Relaxed structures from a DFT study of the aqueous cleavage of the In-O bond of In(OH)2(H2O)-OIn(OH)2(H2O) (a cluster model of In2O3) by HBr; 3 further explicit waters, its parts already together

They can include metastable forms and fragments. Learned potentials proposed many of the starting structures.

The reactants' complex (1 Br, 15 H, 2 In and 10 O atoms, singlet), relaxed in B3LYP-D4 in a continuum of water:
28
pbc="F F F"
O -2.157 -0.651 -1.901
In -2.184 -0.237 0.135
O -3.712 -0.34 1.488
O -2.444 2.04 -0.205
O -0.16 0.185 0.623
In 1.438 -0.827 -0.348
O 3.052 0.196 -1.112
O 0.842 -2.768 0.054
O 2.595 -0.665 1.637
Br 0.278 3.457 1.008
O 0.375 -0.845 -2.349
O -1.698 -2.418 0.491
O 3.309 1.878 1.018
H -2.546 0.08 -2.404
H -4.072 0.549 1.631
H -3.231 2.402 0.237
H -1.678 2.558 0.152
H 2.867 0.472 -2.023
H 0.994 -3.348 -0.708
H 0.022 1.142 0.761
H 2.894 0.285 1.663
H 2.029 -0.793 2.415
H 0.659 -0.111 -2.918
H -0.64 -0.748 -2.238
H -1.893 -2.709 1.396
H -0.712 -2.625 0.328
H 2.474 2.39 1.045
H 3.3 1.45 0.124

The products' complex (1 Br, 15 H, 2 In and 10 O atoms, singlet), relaxed in B3LYP-D4 in a continuum of water:
28
pbc="F F F"
O 1.925 3.401 0.194
In 0.974 1.57 0.126
O 0.486 0.657 1.944
O -1.06 2.52 0.219
O 0.527 0.889 -1.801
In -2.003 -1.186 -0.142
O -0.327 -2.326 -0.631
O -2.802 0.676 0.408
O -1.729 -0.209 -2.156
Br -4.026 -2.768 -0.266
O -1.19 -1.251 1.959
O 2.897 0.314 0.153
O 2.019 -2.128 0.526
H 2.884 3.269 0.169
H 1.297 0.366 2.387
H -1.27 3.039 -0.573
H -1.793 1.793 0.293
H -0.241 -2.399 -1.594
H -3.117 0.642 1.324
H 1.217 0.28 -2.104
H -0.812 0.271 -2.069
H -2.387 0.486 -2.32
H -0.705 -2.073 2.136
H -0.484 -0.491 1.994
H 3.404 0.374 -0.672
H 2.63 -0.655 0.252
H 2.56 -2.852 0.178
H 1.125 -2.211 0.067

An intermediate (1 Br, 15 H, 2 In and 10 O atoms, singlet), relaxed in B3LYP-D4 in a continuum of water:
28
pbc="F F F"
O 2.306 3.497 0.118
In 1.259 1.763 0.428
O 0.908 0.785 2.234
O -0.707 2.832 0.663
O 0.257 0.768 -1.151
In -1.47 -0.542 -0.733
O -0.388 -2.309 -1.129
O -2.487 1.08 0.177
O -3.253 -1.929 -0.022
Br -2.567 -0.301 -3.152
O -0.825 -0.966 1.431
O 3.034 0.358 0.043
O 2.042 -2.075 -0.128
H 3.255 3.299 0.111
H 1.713 0.337 2.536
H -1.476 2.155 0.491
H -0.842 3.187 1.556
H -0.386 -2.487 -2.082
H -3.134 1.453 -0.44
H 0.901 0.277 -1.685
H -3.433 -2.672 -0.623
H -4.096 -1.452 0.053
H -0.408 -1.84 1.485
H -0.131 -0.311 1.788
H 3.507 0.572 -0.776
H 2.684 -0.582 -0.072
H 2.607 -2.726 -0.569
H 1.13 -2.17 -0.553
